Relaxed structures: BaRu on amorphous ZrO2

The learned potential PET-MAD made the oxide and the electrode by melting and quenching. DFT then relaxed the atoms toward forces of 0.1 eV/Å.

A periodic stack of oxide and electrode (Ba16O84Ru16Zr42), relaxed in r2SCAN:
158
Lattice="10.5 0 0 0 10.5 0 0 0 26.0663" pbc="T T T"
O 8.582 0.858 0.054
O 2.556 7.06 0.151
Zr 3.11 2.617 0.322
Zr 0.805 6.09 0.679
O 8.016 7.672 0.783
Zr 9.224 9.389 0.908
Zr 6.691 1.089 1.088
Zr 9.974 2.402 1.055
O 4.76 8.491 1.244
O 3.144 0.53 1.315
O 5.13 2.698 1.253
O 0.542 4.178 1.303
O 7.899 2.853 1.513
O 0.096 0.39 1.566
Zr 6.49 4.398 1.564
O 4.961 5.952 1.556
O 0.019 7.811 1.663
O 7.416 9.826 1.825
O 2.663 2.975 2.249
Zr 6.614 7.825 2.151
O 7.503 5.857 2.536
Zr 3.605 7.248 2.538
O 1.988 6.028 2.551
O 2.317 8.811 2.602
Zr 1.661 0.173 2.84
O 5.853 1.012 3.008
O 0.092 2.484 3.227
Zr 4.375 2.485 3.322
Zr 1.317 4.15 3.451
O 5.891 3.897 3.604
O 10.317 5.641 3.605
Zr 0.731 7.61 3.676
O 5.057 7.517 3.835
O 7.518 8.05 3.931
O 8.589 0.97 4.061
O 2.882 1.102 4.232
O 0.504 9.638 4.248
Zr 8.452 6.12 4.314
O 3.26 4.107 4.403
Zr 6.818 0.678 4.838
O 2.328 7.404 4.905
Zr 9.56 2.389 5.109
O 8.489 4.222 5.141
O 9.743 7.482 5.174
O 5.143 2.091 5.299
O 5.148 9.935 5.319
O 0.889 3.709 5.496
Zr 6.053 8.083 5.521
Zr 6.406 3.865 5.581
O 6.886 6.108 5.822
Zr 3.692 0.7 6.046
Zr 9.731 9.428 6.008
O 7.511 2.156 6.137
O 7.574 9.577 6.116
Zr 2.899 4.063 6.365
O 10.084 1.011 6.455
Zr 2.558 7.808 6.835
O 4.954 4.274 6.905
O 4.69 7.737 7.038
O 2.957 2.23 7.234
O 2.434 5.769 7.272
O 2.99 9.848 7.276
Ba 10.277 5.803 7.612
Ru 0.089 8.495 8.241
Ba 7.676 0.416 8.477
Ba 1.064 0.821 8.51
Ba 5.825 6.109 8.459
Ba 3.937 9.164 10.139
Ba 4.203 2.952 10.199
Ru 8.63 8.096 10.355
Ru 0.474 7.594 10.537
Ba 8.538 4.465 10.626
Ru 1.022 5.386 11.059
Ru 7.476 9.881 11.373
Ru 6.53 7.063 11.456
Ru 7.228 1.731 11.964
Ru 1.646 3.223 12.007
Ba 10.3 0.738 12.236
Ru 5.128 0.61 12.55
Ba 3.333 6.002 12.929
Ru 5.851 8.805 12.9
Ru 10.249 4.363 13.05
Ru 3.49 2.336 13.219
Ru 5.635 3.39 13.262
Ba 9.361 7.425 13.33
Ru 6.638 5.593 13.353
Ru 8.146 3.415 13.485
Ba 2.939 9.735 14.254
Ru 6.02 7.378 14.715
Ba 7.265 0.554 14.872
Ba 0.903 3.226 15.488
Ba 5.301 4.399 16.366
Ba 9.109 7.183 17.077
Ba 5.205 8.439 17.605
O 7.192 7.203 18.491
O 4.661 6.277 18.768
O 5.866 3.968 19.057
O 1.893 5.733 19.337
O 10.445 7.639 19.339
O 8.638 5.071 19.543
Zr 6.53 5.837 19.702
O 5.746 9.908 19.738
O 3.652 1.797 19.92
O 8.039 1.669 20.006
Zr 0.06 5.718 20.066
O 0.237 3.422 20.203
O 2.924 8.671 20.163
O 1.272 0.618 20.302
Zr 3.385 6.531 20.307
Zr 0.705 9.205 20.383
Zr 5.058 3.157 20.711
Zr 8.684 3.356 20.744
Zr 4.014 10.39 20.755
Zr 7.323 0.057 20.872
Zr 1.875 2.448 20.933
O 9.202 9.63 20.894
O 3.356 4.25 21.066
O 5.457 6.83 21.155
O 5.732 1.367 21.465
O 6.803 4.191 21.474
O 10.321 5.498 21.944
O 3.041 0.82 22.345
O 2.717 6.568 22.295
O 0.828 8.609 22.276
O 5.119 9.674 22.449
O 9.037 3.041 22.684
O 7.687 0.248 22.91
O 1.59 2.989 22.909
O 7.65 8.067 22.866
O 4.725 3.111 22.984
Zr 5.643 7.758 23.008
Zr 9.412 9.117 22.962
Zr 3.044 4.703 23.299
O 10.31 0.508 23.504
Zr 5.277 1.103 23.528
O 4.98 5.668 23.494
O 8.077 5.403 23.633
Zr 6.442 4.239 23.694
Zr 10 4.73 23.836
Zr 1.725 0.977 23.976
Zr 2.012 7.538 23.994
Zr 8.706 1.607 24.147
O 6.741 2.3 24.383
O 1.321 5.536 24.406
O 4.006 8.134 24.366
O 3.663 1.275 24.849
O 2.02 9.63 24.833
Zr 8.22 7.118 24.869
O 6.221 7.385 24.961
O 9.277 8.976 25.038
O 9.533 3.166 25.207
O 3.537 4.29 25.366
Zr 4.487 6.285 25.507
O 5.674 0.111 25.592
O 1.291 1.997 25.732
O 6.332 4.816 25.677
O 9.629 5.878 25.653
Zr 3.826 9.732 25.968

A periodic stack of oxide and electrode (Ba16O84Ru16Zr42), relaxed in r2SCAN:
158
Lattice="10.5 0 0 0 10.5 0 0 0 25.5014" pbc="T T T"
Zr 7.219 0.606 0.134
Zr 7.175 5.05 0.076
O 5.87 9.496 0.067
Zr 2.256 2.847 0.31
O 8.336 9.342 0.349
O 3.203 1.03 0.421
Zr 9.583 2.741 0.704
O 0.629 4.352 0.92
O 3.238 6.309 1.193
O 0.776 1.845 1.436
O 0.497 6.917 1.373
O 6.045 1.27 1.629
O 8.332 4.062 1.573
Zr 9.397 8.255 1.661
O 8.59 1.223 1.759
O 3.614 3.233 1.754
O 5.978 4.856 1.757
Zr 2.359 8.239 1.771
O 0.744 9.46 1.859
O 3.715 9.747 2.322
Zr 4.123 1.315 2.51
O 8.226 6.901 2.612
Zr 4.086 5.138 2.705
Zr 0.503 5.341 2.846
Zr 0.549 0.589 3.109
O 6.319 9.37 3.16
Zr 7.311 4.537 3.329
O 9.13 9.28 3.391
Zr 7.371 0.733 3.499
O 2.217 4.792 3.469
O 4.908 6.797 3.628
O 2.361 1.355 3.686
O 2.606 7.911 3.783
O 9.493 4.483 3.929
O 5.358 1.277 4.142
Zr 4.465 8.86 4.098
O 5.278 4.282 4.23
Zr 7.47 8.045 4.212
O 9.5 1.199 4.305
O 0.265 6.778 4.258
O 7.463 2.774 4.369
O 7.329 5.915 4.836
O 1.014 10.079 4.906
O 7.66 10.075 5.216
Zr 9.379 5.779 5.537
O 5.862 8.08 5.538
O 3.748 10.004 5.566
Zr 5.236 6.082 5.675
Zr 9.685 9.63 5.686
Zr 5.678 2.819 5.808
Zr 1.818 7.347 5.779
O 3.223 5.587 5.86
O 8.763 7.759 5.873
Zr 2.34 0.88 5.97
Zr 9.052 2.347 6.043
O 0.815 2.518 6.075
O 3.611 2.554 6.087
O 0.692 5.655 6.512
Zr 2.057 4.04 6.685
O 7.164 1.903 6.776
O 8.986 4.221 6.77
O 5.919 4.556 6.792
O 0.532 8.475 6.992
O 9.546 0.563 7.056
Ba 6.011 9.967 7.272
Ru 3.421 6.591 7.763
Ru 3.526 2.395 8.247
Ru 2.228 8.669 8.387
Ba 10.243 6.263 8.87
Ru 2.992 0.226 9.007
Ru 2.93 4.517 9.289
Ba 6.06 5.151 9.271
Ba 10.043 10.154 9.366
Ru 4.503 8.438 9.52
Ru 2.813 6.771 10.37
Ru 7.192 8.177 10.626
Ba 5.385 0.711 11.033
Ba 1.382 3.045 11.046
Ru 4.962 7.702 11.654
Ru 0.888 6.459 11.807
Ru 9.259 7.478 11.756
Ba 2.099 9.281 12.325
Ru 7.143 7.252 13.022
Ba 8.58 4.464 13.114
Ba 4.225 5.177 13.202
Ba 8.174 10.112 13.37
Ru 5.12 8.756 13.775
Ru 1.28 5.198 13.968
Ba 9.987 7.206 15.244
Ru 6.582 7.549 15.3
Ba 1.531 3.539 15.814
Ba 3.366 7.632 16.055
Ba 5.638 0.342 16.452
Ru 7.962 8.529 16.899
Ba 9.567 0.586 17.962
Ba 6.349 5.102 18.237
O 4.877 9.023 18.169
O 1.13 4.343 18.533
O 2.042 7.532 18.681
O 3.892 4.02 18.845
O 6.057 2.023 18.863
O 8.877 8.605 18.879
O 8.829 2.955 19.097
Zr 2.639 5.538 19.311
Zr 6.868 8.705 19.256
Zr 0.279 8.213 19.647
Zr 3.571 8.825 19.619
O 3.268 0.485 19.811
O 9.767 6.085 19.799
Zr 4.328 2.334 19.876
Zr 10.237 4.129 19.924
O 4.187 6.73 20.045
O 0.077 10.43 20.227
O 6.948 6.864 20.286
Zr 7.313 2.515 20.474
O 7.466 10.273 20.549
O 5.216 8.93 20.833
O 5.801 3.824 20.911
O 1.906 8.893 21.041
O 1.912 5.343 21.169
O 8.477 4.198 21.436
O 5.574 1.568 21.488
O 0.437 3.026 21.545
Zr 1.957 0.482 21.582
O 3.098 2.608 21.578
Zr 8.61 6.331 21.557
O 9.719 8.133 21.62
Zr 5.233 6.901 21.871
Zr 9.313 10.204 21.859
O 8.389 1.642 21.998
Zr 6.055 10.243 22.229
Zr 1.323 7.218 22.386
Zr 1.988 3.942 22.718
O 3.425 0.017 22.847
O 0.385 0.409 22.815
O 10.279 5.587 22.757
O 3.306 7.367 22.76
O 4.574 5.215 22.913
O 7.163 6.728 22.883
Zr 5.134 3.149 23
Zr 9.42 3.05 23.069
O 7.76 9.661 23.236
O 5.396 8.553 23.314
O 5.706 1.014 24.004
O 3.417 3.153 24.128
O 0.752 2.98 24.16
O 2.024 5.483 24.173
O 0.507 7.683 24.151
O 6.507 3.709 24.258
Zr 7.079 8.126 24.578
O 8.698 1.777 24.655
O 9.045 4.328 24.668
Zr 3.754 6.591 24.659
Zr 4.108 10.19 24.732
Zr -0.001 5.91 24.92
O 5.759 6.551 25.171
O 3.164 8.471 25.329
O 8.527 6.739 25.406

A periodic stack of oxide and electrode (Ba16O84Ru16Zr42), relaxed in r2SCAN:
158
Lattice="10.5 0 0 0 10.5 0 0 0 25.8326" pbc="T T T"
O 2.563 2.534 0.136
O 5.009 5.808 0.096
O 8.742 8.383 0.142
Zr 3.23 4.641 0.231
O 1.246 8.677 0.336
Zr 7.241 2.325 0.411
O 9.316 3.247 0.511
O 8.381 0.485 0.824
O 5.877 0.631 0.943
O 0.535 1.083 0.937
O 2.257 6.292 0.975
O 7.232 6.304 1.224
O 3.126 0.186 1.291
O 10.13 6.143 1.411
O 6.504 8.66 1.825
O 1.308 3.814 1.926
Zr 5.26 6.803 1.895
O 10.035 9.161 2.109
O 7.111 3.153 2.191
Zr 8.725 7.43 2.151
O 3.979 8.333 2.179
Zr 1.978 9.046 2.247
Zr 2.207 1.902 2.339
Zr 9.639 4.17 2.309
O 3.856 4.825 2.273
Zr 9.575 0.58 2.625
O 4.254 2.106 2.64
Zr 5.009 10.243 2.715
Zr 5.394 3.72 3.172
Zr 1.969 5.609 3.15
O 1.087 0.255 3.292
O 8.428 5.414 3.265
O 9.833 2.455 3.414
O 1.484 7.55 3.5
O 5.623 6.001 3.672
O 3.362 10.169 3.838
O 0.287 4.825 4.109
O 6.193 0.167 4.168
O 8.932 7.723 4.163
O 8.878 10.374 4.33
O 2.168 2.507 4.393
O 2.822 5.407 4.969
O 5.302 3.488 5.071
Zr 9.142 5.837 5.129
Zr 2.289 0.496 5.322
Zr 10.234 8.942 5.261
Zr 0.242 2.973 5.396
O 3.86 7.981 5.664
Zr 5.497 6.798 5.782
Zr 7.392 10.398 5.792
O 0.367 1.061 5.906
O 9.089 3.905 6.128
O 7.384 5.853 6.059
O 0.08 6.985 6.081
Zr 3.423 3.605 6.163
O 1.579 9.206 6.178
O 6.454 8.673 6.349
Zr 2.328 7.06 6.443
O 3.365 1.377 6.659
O 9.095 9.436 6.73
O 7.148 1.615 6.807
O 1.463 3.646 6.874
Zr 6.795 3.829 6.884
O 4.683 3.525 7.699
Ba 4.513 9.589 7.8
Ru 4.759 5.601 7.919
Ba 8.031 7.601 8.326
Ba 0.329 10.474 8.513
Ba 9.811 4.093 8.848
Ru 7.719 1.759 8.871
Ru 3.015 7.259 9.177
Ru 6.953 4.55 9.287
Ba 2.756 4.359 9.623
Ru 0.85 7.433 10.127
Ba 4.828 1.575 10.181
Ru 5.383 6.605 10.188
Ru 7.866 0.103 10.565
Ru 6.297 8.857 10.819
Ru 3.901 8.896 10.944
Ru 7.315 2.737 11.098
Ru 9.645 9.185 11.324
Ru 5.653 4.543 11.51
Ru 1.663 9.186 11.501
Ba 8.463 6.354 12.038
Ba 10.308 1.821 12.515
Ba 3.022 6.638 12.777
Ru 0.116 9.412 13.543
Ba 7.254 9.979 13.627
Ba 6.192 3.688 14.007
Ba 3.096 10.421 14.342
Ru 0.255 0.22 15.419
Ba 10.169 8.005 16.826
Ba 1.908 2.908 17.36
Ru 1.659 10.402 17.459
Ba 6.838 1.403 18.193
Ba 5.708 6.844 18.206
O 4.171 1.801 18.841
O 0.789 6.48 18.769
O 3.494 4.946 19.009
O 8.498 7.579 19.032
O 6.024 9.521 19.072
O 3.587 8.055 19.293
Zr 3.414 10.211 19.276
O 8.822 10.435 19.301
O 0.213 2.631 19.37
O 6.276 3.893 19.35
Zr 0.253 0.552 19.486
Zr 2.513 6.551 19.885
Zr 4.307 3.358 20.003
Zr 9.933 6.716 20.224
Zr 7.585 9.114 20.189
O 8.947 4.919 20.32
O 6.194 6.405 20.719
O 1.861 0.006 20.76
Zr 7.054 4.58 21.048
O 1.176 7.778 21.085
Zr 10.27 3.407 21.15
O 4.199 0.62 21.269
O 2.723 3.227 21.335
O 0.784 5.204 21.366
O 7.258 0.41 21.52
O 10.223 1.336 21.614
O 8.984 8.002 21.563
O 5.556 3.251 21.699
O 3.514 6.028 21.7
O 6.433 8.671 22.021
O 8.418 3.217 22.137
Zr 2.382 1.367 22.264
Zr 5.23 7.059 22.393
O 3.911 8.659 22.632
Zr 5.465 10.467 22.633
Zr 8.533 1.273 22.816
Zr 1.888 8.616 22.777
Zr 2.127 4.868 22.913
O 6.265 5.355 23.12
O 1.058 3.006 23.184
Zr 8.556 8.038 23.488
O 4.066 1.664 23.58
O 1.896 10.484 23.646
Zr 5.518 3.364 23.72
O 1.926 6.815 23.79
O 6.695 1.567 23.908
O 3.748 4.395 24.039
O 0.012 8.536 23.985
O 8.216 9.947 24.098
O 9.901 1.275 24.436
O 9.053 6.258 24.402
O 6.636 7.683 24.401
O 5.184 9.948 24.68
O 7.225 3.845 24.903
O 1.244 4.742 25.011
Zr 7.138 5.823 25.133
Zr 0.54 2.717 25.311
Zr 0.646 6.789 25.457
Zr 4.145 1.066 25.577
Zr 10.127 9.982 25.567
O 5.132 2.857 25.819
Zr 6.889 9.513 25.792

A periodic stack of oxide and electrode (Ba16O84Ru16Zr42), relaxed in r2SCAN:
158
Lattice="10.5 0 0 0 10.5 0 0 0 25.9171" pbc="T T T"
O 6.003 3.546 0.039
Zr 7.289 8.337 0.014
Zr 7.71 4.872 0.1
O 2.279 5.462 0.146
O 8.039 10.217 0.1
O 8.556 2.73 0.184
Zr 6.811 1.498 0.273
Zr 4.341 5.367 0.46
O 10.431 0.993 0.921
O 8.522 6.875 1.082
O 4.026 7.389 1.139
O 0.538 3.444 1.168
O 10.417 8.795 1.333
O 5.235 1.107 1.542
O 2.715 10.034 1.497
O 3.539 3.843 1.72
O 6.298 8.738 1.873
O 0.538 6.317 1.955
O 8.097 4.249 2.095
O 5.722 5.676 2.067
Zr 9.33 2.561 2.19
Zr 1.637 4.634 2.244
O 7.681 1.355 2.251
Zr 0.988 10.383 2.371
Zr 4.049 2.086 2.785
Zr 9.607 7.531 2.936
Zr 5.114 7.395 2.989
Zr 6.696 10.28 3.24
O 2.226 1.38 3.398
O 8.56 9.254 3.418
O 10.179 1.207 3.582
O 10.394 3.822 3.619
Zr 6.818 4.74 3.568
O 3.23 6.774 3.658
O 5.239 3.429 3.896
O 8.138 6.377 3.986
O 0.642 9.05 3.966
O 5.158 0.91 4.173
O 2.467 3.889 4.201
O 6.002 8.627 4.431
O 0.157 6.585 4.679
Zr 0.915 2.437 4.849
O 5.61 6.041 4.779
O 7.666 0.729 5.035
O 7.748 3.624 4.989
Zr 1.996 7.583 4.966
Zr 9.455 10.26 5.064
Zr 3.92 4.866 5.28
Zr 9.455 4.997 5.321
Zr 6.102 2.11 5.53
Zr 7.232 7.477 5.848
O 0.303 0.89 6.088
O 2.665 6.082 6.212
O 8.706 8.8 6.227
O 2.832 8.901 6.201
O 0.116 3.734 6.29
O 4.866 3.594 6.481
O 8.336 5.936 6.682
O 5.522 0.87 7.016
O 6.048 8.113 7.311
Zr 4.493 9.522 7.267
Ba 1.389 7.229 8.347
Ba 7.873 10.298 8.496
Ba 1.35 0.793 8.698
Ba 4.561 2.661 8.958
Ba 9.506 4.25 9
Ru 3.849 9.479 9.694
Ba 5.973 7.103 9.799
Ru 1.645 4.474 10.557
Ru 9.134 7.612 10.771
Ru 10.342 9.659 10.755
Ru 5.796 10.369 10.879
Ru 2.098 8.53 11.089
Ru 0.725 6.562 11.26
Ru 1.564 2.462 11.643
Ru 7.902 9.7 11.636
Ru 3.836 0.991 11.651
Ru 9.702 1.211 11.86
Ru 1.654 10.459 12.393
Ba 6.756 2.212 12.761
Ba 3.353 4.815 12.968
Ba 9.816 4.627 13.099
Ba 4.633 9.11 13.453
Ru 0.312 1.8 13.84
Ru 2.97 1.75 13.815
Ba 10.045 8.558 13.889
Ru 1.586 0.187 15.18
Ba 8.827 1.151 16.279
Ba 1.671 2.963 16.861
Ba 2.654 7.942 17.014
Ru 0.539 9.957 17.181
Ba 4.96 1.035 17.476
Ba 9.27 6.938 17.876
O 7.505 1.533 18.553
O 0.475 8.689 19.015
O 0.543 2.367 19.137
O 5.393 6.505 19.346
O 5.246 2.887 19.447
O 7.794 5.028 19.439
O 5.643 9.893 19.37
O 3.102 0.697 19.468
Zr 0.852 0.373 19.717
O 3.055 7.651 19.661
O 0.4 5.735 19.766
Zr 7.659 10.373 19.803
Zr 7.237 3.026 19.927
O 2.784 4.203 19.993
Zr 3.875 5.897 20.436
O 8.054 8.222 20.395
Zr 0.62 3.8 20.545
Zr 7.029 6.458 20.501
Zr 1.06 7.535 20.469
Zr 4.031 9.529 20.524
Zr 3.691 2.38 20.623
O 9.542 0.3 20.745
O 9.127 3.442 21.186
O 2.043 9.402 21.337
O 1.737 1.991 21.51
O 4.303 0.693 21.834
O 5.476 5.783 21.824
O 6.629 2.794 21.911
O 7.128 10.225 21.917
O 2.641 6.536 22.017
O 0.076 8.065 22.181
O 4.8 8.533 22.16
Zr 8.378 1.449 22.323
O 8.206 6.405 22.294
O 3.816 3.33 22.46
O 0.707 4.574 22.46
Zr 8.621 8.597 22.518
Zr 9.172 4.725 23.021
Zr 2.066 8.293 23.206
Zr 2.628 1.498 23.401
Zr 5.482 10.311 23.414
Zr 5.403 6.892 23.543
O 9.248 10.3 23.452
O 9.464 2.726 23.603
Zr 5.608 3.248 23.644
Zr 2.306 5.065 23.781
O 6.849 8.397 23.773
O 3.223 9.96 23.915
O 7.325 4.479 23.966
O 6.893 1.367 24.075
O 1.044 6.574 24.056
O 4.482 1.631 24.331
O 4.419 4.987 24.297
O 3.648 7.418 24.381
O 0.97 0.846 24.463
O 1.924 3.183 24.453
O 9.203 8.072 24.814
O 9.613 5.112 25.111
Zr 0.1 2.547 25.24
O 1.362 8.704 25.197
Zr 10.073 9.973 25.319
O 5.394 9.591 25.391
O 6.244 6.46 25.477
Zr 0.162 6.923 25.862
Zr 3.505 9.013 25.907

A periodic stack of oxide and electrode (Ba16O84Ru16Zr42), relaxed in r2SCAN:
158
Lattice="10.5 0 0 0 10.5 0 0 0 25.3656" pbc="T T T"
Zr 1.983 2.092 0.074
Zr 2.036 7.599 0.222
Zr 9.661 10.175 0.219
Zr 7.355 2.728 0.293
Zr 9.736 5.075 0.424
O 0.391 8.7 0.62
O 3.267 0.644 0.849
O 1.025 5.965 0.803
O 5.726 9.246 0.902
O 3.325 3.471 1.047
O 0.688 3.512 1.133
O 5.835 1.441 1.236
O 0.633 0.919 1.279
O 5.947 4.031 1.283
O 3.57 6.129 1.293
O 8.5 1.099 1.379
O 6.224 6.616 1.401
O 8.269 8.946 1.467
O 2.947 8.619 1.721
O 8.552 3.781 1.82
Zr 2.063 4.772 2.206
O 9.283 6.183 2.227
Zr 4.731 7.681 2.252
Zr 6.835 10.36 2.254
Zr 10.015 2.302 2.495
Zr 2.171 10.46 2.481
Zr 4.935 2.863 2.73
Zr 7.317 5.28 2.782
Zr 9.163 8.016 3.111
O 3.438 1.434 3.405
O 5.352 9.371 3.378
O 0.297 9.29 3.528
O 0.602 3.793 3.63
O 0.975 1.285 3.724
O 3.403 4.002 3.747
O 7.392 7.114 3.706
O 6.037 1.347 3.81
O 6.069 4.119 3.836
O 1.833 6.206 3.82
O 7.953 9.62 4.047
O 8.997 1.684 4.157
O 4.702 6.951 4.173
O 2.752 9.567 4.296
O 8.545 4.846 4.795
Zr 4.428 0.193 4.871
O 10.123 7.189 4.95
Zr 2.123 2.531 4.988
Zr 10.495 5.21 4.997
Zr 1.604 8.04 4.96
Zr 6.357 8.34 5.046
Zr 10.339 0.242 5.193
Zr 3.633 5.541 5.267
Zr 7.421 1.28 5.393
O 1.88 4.329 5.952
O 6.153 10.262 5.978
O 3.595 1.585 6.101
O 0.798 1.65 6.277
O 2.621 6.947 6.332
Zr 7.218 4.992 6.445
O 0.73 9.267 6.35
O 8.828 0.338 6.545
O 6.921 7.138 6.496
O 7.108 2.822 6.566
O 5.04 4.984 6.57
Ba 9.067 8.215 7.649
Ba 9.399 2.393 8.166
Ba 4.991 2.798 8.152
Ba 2.302 10.122 8.26
Ba 1.532 5.545 8.62
Ba 5.286 7.115 8.674
Ru 8.084 5.136 8.973
Ru 6.317 4.565 10.503
Ru 8.966 6.775 10.542
Ru 2.462 7.713 10.634
Ru 4.032 4.975 10.709
Ru 6.714 6.554 11.787
Ru 0.664 6.69 11.769
Ba 10.482 9.738 11.913
Ba 6.639 9.83 11.857
Ba 9.295 3.931 12.034
Ru 4.45 7.105 12.09
Ru 3.43 9.388 12.133
Ba 3.343 2.144 12.201
Ru 2.479 5.32 12.522
Ru 8.684 6.844 13.094
Ru 2.573 7.544 13.887
Ba 5.624 4.826 13.985
Ru 0.281 7.489 14.218
Ru 6.575 8.02 14.319
Ru 4.444 8.967 14.348
Ru 8.79 8.835 14.693
Ba 1.159 4.741 15.326
Ba 1.5 10.239 15.791
Ba 6.696 0.358 16.427
Ba 8.608 6.873 16.928
Ba 4.457 7.208 16.992
O 1.86 0.44 18.393
O 6.606 6.717 18.89
O 2.63 7.569 18.902
O 1.421 4.033 19.023
O 4.256 5.151 18.969
O 6.849 0.957 19.052
O 10.457 6.347 19.057
O 4.875 9.487 19.175
O 7.929 4.17 19.308
O 9.889 2.364 19.488
Zr 1.391 1.991 19.585
Zr 2.757 9.427 19.566
Zr 2.517 5.623 19.772
Zr 9.859 4.583 19.901
Zr 6.067 4.984 19.912
Zr 6.201 8.274 20.139
Zr 7.933 2.16 20.195
O 3.328 1.67 20.305
O 8.345 8.577 20.397
O 0.886 9.379 20.449
Zr 5.318 0.84 20.487
O 5.824 2.993 20.487
Zr 10.182 7.711 20.615
O 4.803 7.225 21.133
O 9.146 6.005 21.279
O 1.474 6.634 21.377
O 2.898 4.417 21.473
O 6.308 9.779 21.518
O 0.28 3.886 21.555
O 3.184 9.473 21.581
O 1.23 1.446 21.659
O 9.017 0.898 21.764
O 6.399 5.152 21.86
O 8.246 3.31 22.075
Zr 3.077 2.456 22.288
Zr 8.181 9.633 22.31
O 4.844 1.436 22.454
O 10.108 8.731 22.521
Zr 1.283 9.95 22.512
Zr 6.204 3.078 22.651
Zr 1.467 5.217 22.847
Zr 10.001 2.417 22.858
O 7.438 7.63 22.935
Zr 4.015 7.872 22.91
Zr 8.069 5.723 23.021
O 1.529 3.241 23.714
O 4.359 3.639 23.703
O 2.883 1.022 23.843
O 10.157 5.407 23.754
O 5.073 9.299 23.835
O 2.257 8.693 23.857
O 0.149 0.628 24.001
O 2.863 6.225 23.984
O 6.606 1.596 24.164
O 6.832 4.313 24.304
O 5.317 6.785 24.285
O 8.081 9.674 24.372
Zr 4.808 0.537 24.681
O 9.205 3.047 24.704
Zr 6.93 7.954 25.032
Zr 4.793 5.027 25.146
O 8.26 6.384 25.065

A periodic stack of oxide and electrode (Ba16O84Ru16Zr42), relaxed in r2SCAN:
158
Lattice="10.5 0 0 0 10.5 0 0 0 26.3662" pbc="T T T"
Zr 6.43 5.209 0.075
Zr 6.476 8.409 0.179
Zr 8.065 1.689 0.394
Zr 3.803 3.045 0.425
O 0.074 5.287 0.364
Zr 3.765 10.231 0.493
O 7.453 3.649 0.948
O 7.409 10.146 0.921
O 9.995 2.332 1.103
O 1.912 3.277 1.11
O 5.719 6.757 1.223
Zr 9.789 6.803 1.238
O 2.01 0.555 1.34
O 2.607 8.505 1.486
O 4.661 1.407 1.594
O 4.754 4.363 1.649
O 5.101 9.178 1.628
O 10.316 10.055 1.947
Zr 4.155 7.466 2.422
O 7.77 1.532 2.522
Zr 1.012 2.119 2.527
O 8.81 5.464 2.479
O 8.244 7.962 2.566
Zr 8.419 9.919 2.716
Zr 8.203 3.578 3.093
O 0.241 7.355 3.132
Zr 1.477 9.251 3.065
Zr 5.678 1.155 3.308
O 2.887 5.925 3.317
O 2.775 2.96 3.496
Zr 4.3 4.396 3.639
O 10.17 3.213 3.74
O 6.122 3.123 3.809
O 5.33 6.272 3.928
O 3.596 8.713 3.936
O 6.702 10.058 3.977
O 1.33 0.771 4.131
Zr 8.875 6.647 4.172
Zr 1.756 6.882 4.685
O 9.225 10.074 4.651
O 4.294 0.726 4.762
O 7.931 4.93 4.763
O 1.399 8.83 5.307
Zr 2.76 2.125 5.38
O 10.384 5.953 5.471
O 4.353 3.501 5.619
O 7.673 7.688 5.571
Zr 5.644 7.033 5.735
Zr 10.065 3.717 5.763
Zr 3.566 9.478 5.791
Zr 7.453 9.957 5.921
Zr 6.816 3.41 5.955
Zr 0.19 10.457 6.038
O 1.627 3.627 6.124
O 3.56 7.224 6.15
O 6.987 1.374 6.403
O 5.533 9.081 6.411
O 10.258 1.8 6.499
O 2.342 0.436 6.6
O 6.039 5.502 6.847
O 8.488 3.835 7.138
O 9.074 9.857 7.226
Ba 3.355 4.965 7.57
Ba 8.498 6.359 7.841
Ba 8.66 1.603 8.662
Ba 2.663 7.069 11.111
Ba 9.988 4.326 11.947
Ba 5.641 10.024 11.867
Ba 5.896 4.048 12.091
Ba 2.484 1.532 12.254
Ru 7.765 1.115 12.418
Ba 9.531 8.37 12.566
Ru 9.903 1.366 13.501
Ru 1.728 6.906 13.644
Ru 2.277 4.627 13.757
Ru 2.691 9.094 13.998
Ru 5.586 1.712 14.251
Ru 7.909 2.688 14.27
Ru 0.638 3.137 14.63
Ru 8.264 5.092 14.646
Ba 4.944 6.879 14.724
Ru 0.841 10.488 14.692
Ru 3.962 3.399 14.82
Ru 4.17 0.057 15.066
Ru 10.42 5.658 15.105
Ru 0.36 8.17 15.285
Ba 7.855 10.072 15.492
Ru 2.414 1.707 15.55
Ru 6.273 4.026 15.558
Ba 9.396 2.707 17.136
Ba 2.354 5.05 17.202
Ba 8.165 6.742 17.525
Ba 5.219 1.805 17.833
Ba 1.785 9.412 17.898
O 0.936 3.631 19.252
O 1.598 6.846 19.337
O 7.371 8.38 19.717
O 9.272 6.362 19.798
O 5.926 3.397 19.869
O 8.749 1.838 20.036
O 0.816 0.311 20.08
O 3.58 1.854 20.123
O 3.749 5.351 20.073
O 3.393 8.992 20.078
Zr 0.403 5.353 20.16
Zr 7.811 10.26 20.213
O 5.931 0.293 20.29
Zr 0.2 2.153 20.493
Zr 7.67 3.562 20.688
Zr 2.941 7.112 20.822
Zr 4.165 3.629 20.915
Zr 4.063 0.104 21.062
Zr 8.267 7.385 21.213
O 9.456 9.055 21.16
O 9.868 3.998 21.47
O 7.519 5.404 21.741
O 1.52 5.81 21.778
Zr 0.685 9.852 21.945
O 2.451 0.44 22.427
O 10.485 1.38 22.366
O 1.955 8.331 22.428
O 7.744 0.179 22.474
O 2.723 3.328 22.474
O 5.267 4.21 22.579
O 6.762 7.898 22.567
O 7.894 2.831 22.71
O 3.967 6.55 22.69
O 4.564 9.289 22.669
O 4.972 1.415 22.983
Zr 5.964 6.15 23.184
O 9.291 6.694 23.188
Zr 9.05 4.564 23.353
Zr 2.321 5.171 23.578
Zr 6.194 10 23.561
Zr 9.072 1.135 23.794
O 10.182 9.664 23.785
Zr 2.721 1.785 23.87
Zr 6.127 2.87 23.872
O 0.434 4.645 24.081
Zr 3.278 8.287 24.057
O 7.242 4.836 24.396
Zr 9.209 8.058 24.625
O 7.508 9.032 24.814
O 7.012 1.291 24.883
O 9.179 2.975 24.937
O 2.5 6.685 24.85
O 1.041 1.525 25.005
O 5.639 6.766 25.045
O 2.59 3.69 25.082
O 4.965 9.319 25.339
O 2.356 9.644 25.302
O 3.885 1.396 25.529
O 5.24 3.803 25.493
O 9.297 0.436 25.735
Zr 0.521 3.529 25.899
O 10.433 8.29 26.216
O 8.122 6.907 26.272
Zr 0.619 10.291 26.256
